Relaxed structures from a DFT study of interstitial H near the interface of HfO2/SiO2 on Si(001)

They can include metastable forms and reference structures, such as a clean host or a free molecule. Learned potentials proposed many of the starting structures, and made any amorphous part.

A periodic cell (H5Hf33O130Si122, charge +1), relaxed in r2SCAN:
290
Lattice="10.8885 0 0 0 10.8885 0 1.0762 -0.3654 37.9438" pbc="T T T"
O 2.845 2.768 0.133
O 8.306 8.152 0.183
Si 9.458 9.3 0.236
Si 4.031 3.887 0.262
Si 1.586 1.766 0.4
Si 2 7.079 0.355
Si 4.094 9.423 0.383
Si 7.511 1.833 0.543
Si 7.196 7.002 0.471
Si 9.18 3.616 0.576
Si 0.238 8.181 1.515
Si 2.823 0.086 1.587
Si 5.673 2.817 1.626
Si 8.486 0.058 1.688
Si 3.031 5.5 1.698
Si 5.626 8.234 1.71
Si 0.096 2.804 1.83
Si 8.306 5.42 1.773
Si 4.265 1.417 2.946
Si 1.556 4.2 3.042
Si 9.779 6.834 2.97
Si 1.523 9.568 2.97
Si 7.026 9.616 3.01
Si 6.921 4.142 3.132
Si 4.339 6.847 3.102
Si 9.777 1.335 3.169
Si 2.922 2.78 4.344
Si 8.396 8.213 4.331
Si 5.622 0.069 4.352
Si 8.342 2.747 4.414
Si 0.21 5.532 4.412
Si 2.906 8.231 4.358
Si 0.252 -0.011 4.465
Si 5.642 5.51 4.507
Si 9.726 4.136 5.745
Si 4.276 9.589 5.733
Si 1.598 1.418 5.756
Si 6.969 1.406 5.752
Si 4.241 4.125 5.77
Si 1.562 6.888 5.755
Si 7.052 6.89 5.769
Si 9.724 9.541 5.763
Si 8.349 0.039 7.081
Si 2.94 0.065 7.128
Si 0.207 2.774 7.101
Si 5.626 2.777 7.107
Si 2.902 5.514 7.109
Si 8.388 5.507 7.125
Si 5.652 8.237 7.106
Si 11.084 8.203 7.131
Si 9.702 1.408 8.438
Si 6.985 4.152 8.45
Si 4.298 1.429 8.492
Si 1.552 4.159 8.468
Si 4.285 6.857 8.464
Si 9.741 6.851 8.512
Si 1.556 9.575 8.465
Si 7.016 9.59 8.476
Si 11.038 0.023 9.792
Si 5.676 0.073 9.831
Si 2.943 2.831 9.816
Si 8.336 2.784 9.789
Si 5.639 5.498 9.837
Si 2.934 8.225 9.824
Si 8.358 8.217 9.848
Si 11.095 5.489 9.87
Si 1.538 1.423 11.038
Si 6.994 1.465 11.203
Si 9.68 4.122 11.172
Si 1.583 6.866 11.209
Si 6.987 6.86 11.206
Si 4.33 9.584 11.16
Si 9.679 9.589 11.233
Si 4.297 4.17 11.251
Si 2.931 0.12 12.363
Si 11.051 2.69 12.418
Si 8.307 0.098 12.584
Si 5.648 2.788 12.626
Si 8.305 5.466 12.565
Si 2.969 5.572 12.621
Si 5.663 8.231 12.596
Si 11.105 8.242 12.554
Si 1.541 4.055 13.7
Si 1.668 9.64 13.743
Si 4.214 1.384 13.872
Si 9.777 1.351 13.907
Si 9.839 6.739 13.867
Si 7.003 4.121 14.041
Si 6.859 9.752 13.986
Si 4.293 6.967 14.07
Si 2.587 2.528 15.073
Si 10.969 5.132 15.1
Si 0.53 0.189 15.164
Si 8.721 2.959 15.201
Si 3.283 8.817 15.218
O 7.926 9.145 15.153
Si 5.012 10.525 15.208
Si 5.868 5.761 15.346
Si 8.38 7.638 15.432
O 1.527 1.404 15.627
O 9.829 4.087 15.698
O 7.141 6.719 15.844
H 0.833 5.799 16.183
O 3.074 3.305 16.413
O 8.187 2.161 16.521
H 5.394 0.068 16.583
O 11.168 10.224 16.559
O 2.495 8.68 16.683
O 5.131 5.413 16.751
H 9.037 7.818 17.096
Si 1.287 9.375 17.532
O 6.523 3.557 17.889
Si 7.871 2.669 18.029
Si 2.636 3.324 17.973
O 10.094 5.811 18.04
O 1.104 3.899 18.105
Si 5.345 4.634 18.15
O 11.244 8.207 18.193
Si 9.904 7.362 18.357
O 9.26 3.379 18.529
O 2.729 1.836 18.568
O 3.865 4.163 18.646
Si 10.547 4.372 18.711
O 1.923 10.245 18.723
O 7.417 1.462 18.974
O 5.968 5.564 19.315
Si 2.086 0.745 19.561
O 9.039 7.673 19.682
O 0.599 1.305 19.924
O 6.702 10.023 20.001
Si 7.55 0.511 20.269
O 10.757 4.678 20.264
O 9.16 0.261 20.406
Si 6.408 5.18 20.834
O 2.954 0.547 20.896
Si 10.405 1.029 21.073
O 7.854 4.517 21.081
Si 9.213 7.979 21.296
Hf 6.004 8.788 21.361
O 5.301 4.15 21.454
O 6.421 6.656 21.526
O 10.397 8.943 21.572
O 7.109 1.167 21.666
O 3.257 5.736 21.674
O 4.149 8.205 21.845
O 10.03 2.401 21.922
Hf 9.722 4.438 21.882
O 9.343 6.565 22.121
O 7.881 8.57 22.097
O 2.874 3.117 22.176
Si 3.9 4.349 22.209
O 1.556 7.678 22.159
O 11.041 0.262 22.35
Si 3.023 7.17 22.373
O 5.383 10.273 22.599
Hf 3.171 1.02 22.816
Hf 0.71 9.22 23.142
O 11.304 4.8 23.164
O 2.595 9.934 23.3
Hf 7.591 6.63 23.376
Hf 6.593 0.834 23.563
O 4.923 1.951 23.6
O 1.599 1.795 23.741
O 6.479 4.999 23.827
O 3.847 4.588 23.863
Hf 10.445 1.518 23.988
O 8.418 1.968 24.022
O 8.87 4.848 23.969
O 3.362 7.204 24.047
O 5.885 7.616 24.037
Hf 1.855 3.811 24.194
Hf 4.44 9.191 24.16
O 11.476 7.813 24.669
O 10.647 10.577 24.746
Hf 10.442 6.02 24.757
O 8.748 7.447 24.809
O 6.228 10.137 24.91
Hf 7.505 3.592 25.03
Hf 5.044 5.913 24.994
O 3.723 0.325 25.059
O 11.01 3.059 25.27
O 1.392 5.467 25.482
O 6.591 1.659 25.565
Hf 4.551 2.19 25.741
O 2.725 2.995 25.912
O 5.592 4.001 25.934
Hf 2.164 7.305 26.028
O 3.723 8.762 26.05
O 6.709 6.261 26.32
O 3.769 6.015 26.516
O 8.604 9.762 26.535
O 9.802 5.983 26.626
Hf 6.821 -0.257 26.782
Hf 8.304 7.581 26.806
Hf 10.522 10.406 26.809
O 1.456 0.764 26.854
O 8.002 3.75 26.915
O 1.286 9.108 26.878
Hf 3.018 10.465 26.922
O 9.924 1.441 27.036
Hf 0.942 2.703 27.179
O 4.694 0.875 27.36
O 6.5 8.799 27.566
Hf 6.515 4.909 27.902
O 9.978 7.94 28.029
O 1.954 6.894 28.081
O 7.27 1.123 28.207
O 10.393 3.902 28.212
O 2.247 3.78 28.329
Hf 8.88 2.483 28.39
O 4.91 3.657 28.452
Hf 3.386 5.458 28.506
O 8.027 6.17 28.553
Hf 9.959 5.842 28.766
O 5.231 6.376 28.855
O 2.771 9.717 28.876
O 10.621 10.326 28.884
Hf 0.84 8.503 28.988
Hf 5.6 1.873 29.216
O 0.925 1.857 29.348
O 7.303 3.465 29.408
Hf 5.765 8.319 29.4
O 5.411 10.477 29.663
O 3.729 1.502 29.902
O 11.075 6.928 30.119
Hf 2.353 2.961 30.213
O 9.282 1.878 30.283
O 2.907 5.103 30.388
O 7.383 8.199 30.373
Hf 3.609 10.359 30.529
Hf 10.899 0.483 30.597
O 9.536 4.668 30.737
O 4.399 8.465 30.892
O 0.92 9.357 30.892
O 5.848 2.502 31.24
Hf 7.927 3.244 31.403
O 1.942 0.859 31.607
O 1.048 3.685 31.657
Si 7.708 8.399 31.944
Si 10.573 4.505 31.958
O 3.495 3.373 32.078
O 7.066 4.927 32.072
Hf 11.161 7.863 32.144
O 9.169 7.835 32.206
O 9.876 0.089 32.283
O 2.391 7.208 32.26
O 7.459 9.946 32.316
Si 4.827 2.594 32.514
Hf 2.511 5.182 32.468
O 7.801 1.703 32.629
O 11.232 5.812 32.628
O 3.204 9.835 32.7
O 6.492 7.586 32.755
Si 8.401 0.243 32.925
O 4.258 1.11 32.886
O 4.715 5.939 32.947
Si 2.742 0.473 32.996
Hf 4.051 7.95 32.961
O 9.743 3.596 33.057
Si 6.366 5.934 33.091
O 5.438 3.317 33.842
O 11.194 8.727 33.925
O 1.918 0.78 34.315
O 2.424 5.203 34.429
O 8.25 0.068 34.55
O 7.177 5.835 34.504
Si 9.967 3.445 34.718
O 3.405 7.622 34.817
O 11.493 2.889 35.056
O 8.77 2.521 35.249
O 9.248 7.476 35.234
O 3.475 2.549 35.322
O 9.629 4.921 35.273
Si 1.943 1.967 35.431
Si 5.102 2.805 35.368
Si 2.428 6.462 35.44
Si 10.745 8.149 35.354
O 6.183 1.576 35.526
Si 8.477 6.068 35.461
Si 7.796 1.25 35.552
O 11.811 6.994 35.736
O 5.429 3.825 36.602
O 10.794 9.246 36.586
O 1.847 1.289 36.902
O 2.859 5.901 36.907
O 7.857 6.01 36.964
O 8.146 0.797 37.055
H 5.816 9.63 37.116
H 10.751 3.678 37.196
O 4.086 7.921 37.859

A periodic cell (H5Hf33O130Si122, net moment 1 μB), relaxed in r2SCAN:
290
Lattice="10.8885 0 0 0 10.8885 0 1.0762 -0.3654 37.9438" pbc="T T T"
O 2.81 2.799 0.12
O 8.268 8.182 0.159
Si 9.427 9.323 0.223
Si 4.002 3.911 0.256
Si 1.559 1.789 0.399
Si 1.967 7.1 0.354
Si 4.052 9.447 0.362
Si 7.481 1.855 0.541
Si 7.165 7.027 0.458
Si 9.146 3.641 0.562
Si 0.202 8.205 1.504
Si 2.791 0.111 1.576
Si 5.64 2.841 1.616
Si 8.457 0.082 1.679
Si 3.003 5.526 1.692
Si 5.587 8.26 1.685
Si 0.061 2.833 1.816
Si 8.274 5.447 1.757
Si 4.227 1.446 2.932
Si 1.516 4.232 3.027
Si 9.739 6.864 2.954
Si 1.483 9.599 2.956
Si 6.982 9.645 2.987
Si 6.885 4.175 3.117
Si 4.304 6.881 3.09
Si 9.742 1.368 3.158
Si 5.582 0.099 4.333
Si 2.88 2.81 4.324
Si 8.347 8.242 4.306
Si 2.865 8.264 4.343
Si 8.303 2.78 4.399
Si 0.168 5.565 4.395
Si 0.213 0.021 4.451
Si 5.605 5.544 4.491
Si 6.923 1.441 5.731
Si 1.556 1.455 5.74
Si 4.197 4.159 5.744
Si 9.682 4.175 5.729
Si 1.513 6.926 5.735
Si 4.231 9.627 5.716
Si 9.667 9.577 5.731
Si 7.011 6.927 5.754
Si 2.896 0.105 7.111
Si 8.301 0.076 7.056
Si 5.577 2.812 7.083
Si 11.052 2.813 7.082
Si 2.855 5.548 7.076
Si 8.344 5.545 7.11
Si 11.019 8.243 7.097
Si 5.607 8.278 7.086
Si 9.646 1.454 8.409
Si 1.51 4.201 8.446
Si 6.93 4.189 8.425
Si 4.229 6.895 8.423
Si 1.477 9.626 8.421
Si 4.253 1.472 8.478
Si 9.693 6.896 8.496
Si 6.965 9.64 8.457
Si 2.848 8.262 9.748
Si 5.63 0.124 9.824
Si 10.981 0.083 9.768
Si 8.284 2.823 9.764
Si 2.899 2.879 9.802
Si 5.575 5.536 9.8
Si 11.057 5.535 9.845
Si 8.302 8.265 9.824
Si 1.483 1.481 11.022
Si 9.633 4.167 11.129
Si 4.226 9.614 11.073
Si 6.957 1.514 11.209
Si 4.253 4.216 11.244
Si 1.551 6.912 11.181
Si 6.92 6.894 11.157
Si 9.637 9.636 11.201
Si 2.878 0.161 12.323
Si 11.005 2.765 12.4
Si 8.283 5.535 12.501
Si 5.522 8.248 12.483
Si 11.056 8.273 12.504
Si 8.267 0.123 12.579
Si 5.622 2.865 12.638
Si 2.93 5.627 12.616
Si 1.446 4.178 13.707
Si 1.593 9.699 13.702
Si 4.154 1.443 13.823
Si 9.674 6.902 13.819
Si 6.659 9.784 13.776
Si 9.717 1.429 13.879
Si 6.983 4.258 14.035
Si 4.265 7.016 14.079
O 8.706 7.881 14.756
Si 2.539 2.614 15.019
Si 0.475 0.279 15.125
Si 10.843 5.314 15.069
Si 8.684 3.058 15.18
Si 3.179 8.86 15.193
Si 4.935 10.563 15.15
Si 5.988 5.986 15.381
O 1.473 1.499 15.574
O 9.764 4.204 15.684
Si 7.647 7.645 15.989
H 0.734 5.938 16.161
H 6.957 8.912 16.316
O 3.13 3.305 16.37
H 5.389 0.084 16.51
O 8.22 2.213 16.504
O 11.096 10.353 16.529
O 2.343 8.705 16.635
O 5.283 5.508 16.799
O 8.538 7.324 17.31
Si 1.118 9.391 17.486
Si 2.74 3.264 17.939
Si 7.973 2.674 18.037
O 6.646 3.597 17.959
O 1.224 3.829 18.142
O 10.976 8.288 18.072
Si 5.442 4.654 18.153
O 10.345 5.776 18.223
Si 9.76 7.262 18.353
O 2.811 1.754 18.506
O 9.379 3.339 18.543
O 3.979 4.093 18.605
O 1.799 10.212 18.711
Si 10.688 4.305 18.777
O 7.521 1.441 18.964
O 5.985 5.575 19.371
Si 2.1 0.709 19.509
O 9.083 7.553 19.813
O 0.662 1.364 19.934
O 6.802 9.992 20.011
Si 7.637 0.492 20.262
O 9.244 0.241 20.438
O 10.876 4.49 20.36
O 2.983 0.498 20.844
Si 6.447 5.142 20.864
Si 10.49 1.019 21.084
O 7.902 4.491 21.1
Hf 6.08 8.735 21.338
Si 9.259 7.909 21.373
O 5.344 4.101 21.479
O 6.455 6.6 21.591
O 7.166 1.149 21.655
O 3.302 5.7 21.688
O 10.388 8.932 21.683
Hf 9.761 4.391 21.91
O 4.223 8.163 21.897
O 10.063 2.346 21.986
O 2.896 3.082 22.152
Si 3.932 4.302 22.21
O 9.415 6.516 22.241
O 1.613 7.665 22.152
O 7.906 8.497 22.159
O 11.184 0.251 22.337
Si 3.071 7.135 22.385
O 5.477 10.203 22.585
Hf 3.171 0.991 22.759
O 11.333 4.764 23.203
Hf 0.771 9.196 23.16
O 2.668 9.909 23.291
Hf 7.611 6.577 23.425
Hf 6.63 0.796 23.539
O 4.934 1.876 23.569
O 1.654 1.776 23.774
O 3.876 4.522 23.873
O 6.5 4.936 23.86
Hf 10.49 1.487 23.99
O 8.894 4.796 24.03
O 8.455 1.915 24.054
O 3.388 7.148 24.062
O 5.913 7.555 24.107
Hf 1.884 3.784 24.221
Hf 4.492 9.146 24.151
O 11.518 7.782 24.678
O 10.685 10.542 24.745
Hf 10.464 5.998 24.765
O 8.773 7.42 24.847
O 6.258 10.104 24.907
Hf 5.062 5.856 25.018
O 3.749 0.285 25.087
Hf 7.533 3.541 25.057
O 11.037 3.012 25.289
O 1.409 5.433 25.509
O 6.599 1.621 25.556
Hf 4.56 2.142 25.714
O 2.749 2.97 25.945
O 5.611 3.953 25.973
Hf 2.192 7.273 26.04
O 3.744 8.729 26.047
O 6.731 6.222 26.347
O 3.789 5.976 26.538
O 8.627 9.735 26.545
O 9.829 5.958 26.644
Hf 8.323 7.551 26.826
Hf 10.548 10.376 26.811
Hf 6.85 10.611 26.773
O 1.477 0.731 26.868
O 8.021 3.716 26.943
O 1.308 9.078 26.888
Hf 3.046 10.434 26.92
O 9.941 1.407 27.051
Hf 0.965 2.67 27.193
O 4.706 0.872 27.372
O 6.508 8.788 27.572
Hf 6.533 4.881 27.925
O 9.998 7.918 28.042
O 1.978 6.872 28.096
O 7.281 1.098 28.211
O 10.411 3.869 28.226
O 2.254 3.762 28.35
Hf 8.899 2.45 28.4
O 4.917 3.662 28.506
Hf 3.411 5.432 28.527
O 8.05 6.138 28.575
Hf 9.983 5.812 28.77
O 5.249 6.367 28.873
O 2.794 9.687 28.884
O 10.641 10.301 28.89
Hf 0.862 8.477 28.994
Hf 5.606 1.85 29.218
O 0.937 1.83 29.36
O 7.316 3.429 29.42
Hf 5.768 8.312 29.402
O 5.418 10.469 29.681
O 3.735 1.484 29.913
O 11.093 6.904 30.129
Hf 2.36 2.941 30.225
O 9.294 1.851 30.298
O 2.908 5.09 30.406
O 7.391 8.196 30.368
Hf 3.612 10.345 30.538
Hf 10.908 0.457 30.604
O 9.544 4.645 30.739
O 4.407 8.452 30.904
O 0.936 9.336 30.899
O 5.853 2.479 31.249
Hf 7.933 3.221 31.408
O 1.948 0.839 31.616
O 1.05 3.662 31.671
Si 7.714 8.38 31.941
Si 10.576 4.486 31.963
O 3.496 3.354 32.087
O 7.064 4.908 32.064
Hf 11.166 7.842 32.143
O 9.172 7.809 32.2
O 9.882 0.065 32.294
O 2.392 7.191 32.267
O 7.466 9.923 32.329
Si 4.831 2.577 32.519
Hf 2.512 5.164 32.477
O 7.805 1.68 32.634
O 11.234 5.792 32.635
O 6.495 7.565 32.745
O 3.209 9.82 32.713
Si 8.407 0.222 32.934
O 4.262 1.095 32.9
O 4.714 5.922 32.949
Si 2.746 0.457 33.007
Hf 4.054 7.934 32.963
O 9.734 3.585 33.058
Si 6.365 5.914 33.082
O 5.439 3.311 33.842
O 11.189 8.724 33.916
O 1.912 0.771 34.318
O 2.42 5.196 34.438
O 7.175 5.819 34.494
O 8.245 0.06 34.559
Si 9.957 3.44 34.72
O 3.403 7.614 34.819
O 11.483 2.884 35.047
O 8.757 2.518 35.247
O 9.241 7.473 35.218
O 3.465 2.546 35.312
O 9.621 4.919 35.269
Si 10.735 8.153 35.346
Si 1.933 1.965 35.427
Si 5.091 2.806 35.368
Si 2.418 6.46 35.443
O 6.17 1.574 35.525
Si 8.47 6.067 35.455
Si 7.783 1.247 35.553
O 11.801 6.998 35.728
O 5.412 3.835 36.593
O 10.776 9.255 36.569
O 1.827 1.295 36.897
O 2.837 5.904 36.912
O 7.839 6.022 36.951
O 8.126 0.802 37.056
H 5.767 9.653 37.09
H 10.715 3.695 37.179
O 4.039 7.949 37.84

A periodic cell (H5Hf33O130Si122, net moment 1 μB), relaxed in r2SCAN:
290
Lattice="10.8885 0 0 0 10.8885 0 1.0762 -0.3654 37.9438" pbc="T T T"
O 2.824 2.74 0.117
O 8.283 8.124 0.166
Si 9.433 9.273 0.237
Si 4.008 3.861 0.265
Si 1.566 1.739 0.395
Si 1.972 7.047 0.355
Si 4.064 9.39 0.369
Si 7.485 1.801 0.542
Si 7.172 6.976 0.465
Si 9.151 3.582 0.567
Si 0.209 8.148 1.509
Si 2.795 0.053 1.574
Si 5.645 2.782 1.62
Si 8.456 0.025 1.683
Si 3.001 5.468 1.695
Si 5.593 8.201 1.693
Si 0.067 2.771 1.819
Si 8.277 5.386 1.758
Si 4.235 1.38 2.933
Si 1.523 4.165 3.03
Si 9.748 6.797 2.955
Si 1.493 9.536 2.959
Si 6.99 9.579 2.994
Si 6.893 4.109 3.121
Si 4.311 6.815 3.092
Si 9.749 1.302 3.16
Si 5.588 0.029 4.335
Si 2.886 2.74 4.326
Si 2.873 8.195 4.345
Si 8.355 8.169 4.308
Si 8.31 2.711 4.402
Si 0.173 5.495 4.396
Si 5.608 5.474 4.493
Si 0.217 10.839 4.453
Si 1.565 1.379 5.741
Si 6.933 1.366 5.732
Si 4.204 4.085 5.747
Si 9.692 4.1 5.731
Si 1.522 6.851 5.735
Si 9.676 9.497 5.733
Si 4.243 9.551 5.717
Si 7.019 6.849 5.755
Si 2.907 0.025 7.109
Si 8.31 -0.006 7.056
Si 5.583 2.732 7.081
Si 11.06 2.735 7.082
Si 2.86 5.471 7.079
Si 8.349 5.461 7.112
Si 5.618 8.199 7.086
Si 11.028 8.16 7.099
Si 9.664 1.362 8.405
Si 1.517 4.118 8.449
Si 6.944 4.093 8.426
Si 4.242 6.813 8.424
Si 1.495 9.538 8.415
Si 4.262 1.39 8.477
Si 9.7 6.809 8.495
Si 6.975 9.557 8.459
Si 5.634 0.036 9.823
Si 11.008 -0.005 9.761
Si 8.292 2.714 9.764
Si 2.904 2.788 9.803
Si 5.588 5.444 9.792
Si 11.053 5.438 9.847
Si 2.862 8.178 9.751
Si 8.318 8.183 9.824
Si 1.497 1.389 11.037
Si 9.63 4.054 11.128
Si 6.927 6.809 11.142
Si 4.223 9.543 11.081
Si 6.972 1.404 11.219
Si 4.267 4.118 11.233
Si 1.553 6.822 11.167
Si 9.666 9.556 11.193
Si 2.893 0.087 12.362
Si 10.998 2.65 12.415
Si 8.288 5.439 12.478
Si 5.531 8.171 12.458
Si 11.08 8.195 12.498
Si 8.294 0.013 12.588
Si 5.629 2.759 12.63
Si 2.918 5.513 12.586
Si 1.456 4.053 13.698
Si 1.617 9.601 13.733
Si 9.677 6.82 13.776
Si 6.832 9.531 13.843
Si 4.205 1.336 13.88
Si 9.736 1.307 13.933
Si 6.993 4.148 14.001
Si 4.238 6.92 14.013
Si 10.855 5.237 15.027
Si 8.128 8.02 15.024
Si 2.555 2.518 15.057
Si 5.06 10.418 15.139
Si 0.518 0.155 15.191
Si 8.693 2.984 15.176
Si 3.269 8.779 15.172
Si 5.913 5.855 15.288
O 1.522 1.374 15.639
O 9.787 4.127 15.657
O 7.098 6.915 15.695
H 0.746 5.888 16.104
O 3.048 3.341 16.375
H 5.449 -0.084 16.527
O 8.179 2.213 16.526
O 11.19 10.188 16.613
O 5.243 5.472 16.725
O 2.531 8.664 16.672
H 9.393 9.115 17.058
O 9.028 8.256 17.317
Si 1.374 9.371 17.573
Si 2.642 3.429 17.939
Si 7.9 2.729 18.034
O 6.511 3.559 17.955
O 1.113 4.001 18.092
Si 5.382 4.702 18.127
O 10.124 5.942 18.059
Si 9.97 7.504 18.426
O 11.406 8.257 18.393
O 9.27 3.492 18.504
O 2.772 1.965 18.588
O 3.87 4.292 18.583
Si 10.554 4.497 18.684
O 2.075 10.337 18.658
O 7.534 1.499 18.996
O 6 5.609 19.323
Si 2.162 0.817 19.526
O 9.18 7.64 19.845
O 0.652 1.317 19.896
O 6.787 10.051 20.023
Si 7.63 0.542 20.285
O 10.765 4.724 20.262
O 9.233 0.27 20.465
Si 6.429 5.199 20.835
O 3.025 0.61 20.87
Si 10.495 1.052 21.076
O 7.88 4.555 21.117
Hf 6.06 8.791 21.341
O 5.314 4.169 21.446
Si 9.266 7.979 21.415
O 6.432 6.658 21.562
O 7.159 1.204 21.674
O 3.273 5.766 21.685
O 10.358 9.024 21.765
O 10.09 2.419 21.931
Hf 9.76 4.459 21.876
O 4.203 8.225 21.894
O 2.882 3.149 22.169
Si 3.916 4.373 22.202
O 1.592 7.736 22.163
O 7.885 8.539 22.16
O 11.201 0.324 22.343
O 9.42 6.577 22.263
Si 3.05 7.201 22.387
O 5.468 10.26 22.598
Hf 3.188 1.055 22.791
O 11.328 4.803 23.182
Hf 0.776 9.268 23.198
O 2.675 9.972 23.302
Hf 7.596 6.614 23.408
Hf 6.63 0.843 23.556
O 4.942 1.942 23.593
O 1.66 1.831 23.79
O 3.873 4.596 23.864
O 6.49 4.979 23.853
Hf 10.494 1.554 23.978
O 8.46 1.969 24.039
O 8.888 4.838 24.012
O 3.375 7.213 24.064
O 5.904 7.598 24.096
Hf 1.889 3.841 24.217
Hf 4.49 9.197 24.16
Hf 10.454 6.046 24.748
O 11.504 7.839 24.694
O 10.687 10.614 24.749
O 8.753 7.454 24.839
O 6.264 10.143 24.916
Hf 7.535 3.59 25.05
Hf 5.06 5.906 25.018
O 3.76 0.332 25.101
O 11.036 3.068 25.288
O 1.403 5.487 25.491
O 6.612 1.663 25.566
Hf 4.569 2.188 25.743
O 2.757 3.021 25.94
O 5.614 4 25.968
Hf 2.187 7.317 26.042
O 3.746 8.77 26.057
O 6.727 6.26 26.346
O 3.781 6.014 26.533
O 8.638 9.77 26.546
O 9.827 5.995 26.631
Hf 6.859 -0.246 26.782
Hf 8.323 7.582 26.822
Hf 10.553 10.423 26.813
O 1.488 0.773 26.87
O 8.023 3.751 26.939
O 1.31 9.12 26.894
Hf 3.052 10.472 26.936
O 9.95 1.45 27.055
Hf 0.965 2.71 27.186
O 4.72 0.898 27.384
O 6.52 8.816 27.576
Hf 6.533 4.909 27.919
O 9.997 7.942 28.049
O 1.976 6.905 28.097
O 7.292 1.128 28.217
O 10.415 3.907 28.223
O 2.257 3.79 28.346
Hf 8.903 2.489 28.404
O 4.92 3.676 28.488
Hf 3.406 5.463 28.521
O 8.049 6.164 28.569
Hf 9.982 5.845 28.769
O 5.247 6.389 28.866
O 2.794 9.718 28.895
O 10.641 10.332 28.888
Hf 0.857 8.506 28.999
Hf 5.615 1.878 29.221
O 0.937 1.86 29.359
O 7.315 3.458 29.422
Hf 5.774 8.33 29.402
O 5.43 10.486 29.682
O 3.742 1.506 29.911
O 11.095 6.925 30.13
Hf 2.365 2.962 30.219
O 9.297 1.879 30.298
O 2.918 5.108 30.401
O 7.39 8.193 30.373
Hf 3.629 10.366 30.544
Hf 10.911 0.483 30.604
O 9.543 4.666 30.742
O 4.415 8.469 30.905
O 0.921 9.356 30.903
O 5.855 2.499 31.251
Hf 7.935 3.24 31.412
O 1.951 0.854 31.611
O 1.054 3.683 31.662
Si 7.713 8.39 31.944
Si 10.577 4.501 31.962
O 3.498 3.369 32.085
O 7.065 4.925 32.066
Hf 11.164 7.858 32.148
O 9.171 7.824 32.206
O 9.882 0.082 32.288
O 2.392 7.207 32.266
O 7.464 9.939 32.311
Si 4.831 2.591 32.519
Hf 2.512 5.178 32.47
O 7.804 1.693 32.632
O 11.233 5.806 32.636
O 3.209 9.83 32.711
O 6.496 7.581 32.757
Si 8.406 0.234 32.924
O 4.262 1.104 32.888
O 4.715 5.935 32.945
Si 2.745 0.467 33.002
Hf 4.052 7.945 32.969
O 9.741 3.589 33.056
Si 6.365 5.928 33.086
O 5.437 3.313 33.847
O 11.187 8.723 33.928
O 1.91 0.77 34.312
O 2.425 5.189 34.429
O 8.245 0.053 34.546
O 7.173 5.82 34.497
Si 9.961 3.432 34.719
O 3.403 7.607 34.822
O 11.488 2.879 35.048
O 8.764 2.504 35.244
O 9.241 7.46 35.225
O 3.467 2.535 35.313
O 9.622 4.908 35.27
Si 1.935 1.956 35.429
Si 5.094 2.794 35.37
Si 2.421 6.446 35.442
Si 10.735 8.137 35.353
Si 7.787 1.234 35.548
O 6.174 1.562 35.516
Si 8.469 6.054 35.459
O 11.803 6.98 35.724
O 5.416 3.808 36.606
O 10.779 9.227 36.586
O 1.831 1.27 36.891
O 2.836 5.87 36.904
O 8.131 0.772 37.046
O 7.838 5.99 36.952
H 5.782 9.595 37.097
H 10.715 3.636 37.182
O 4.053 7.89 37.846
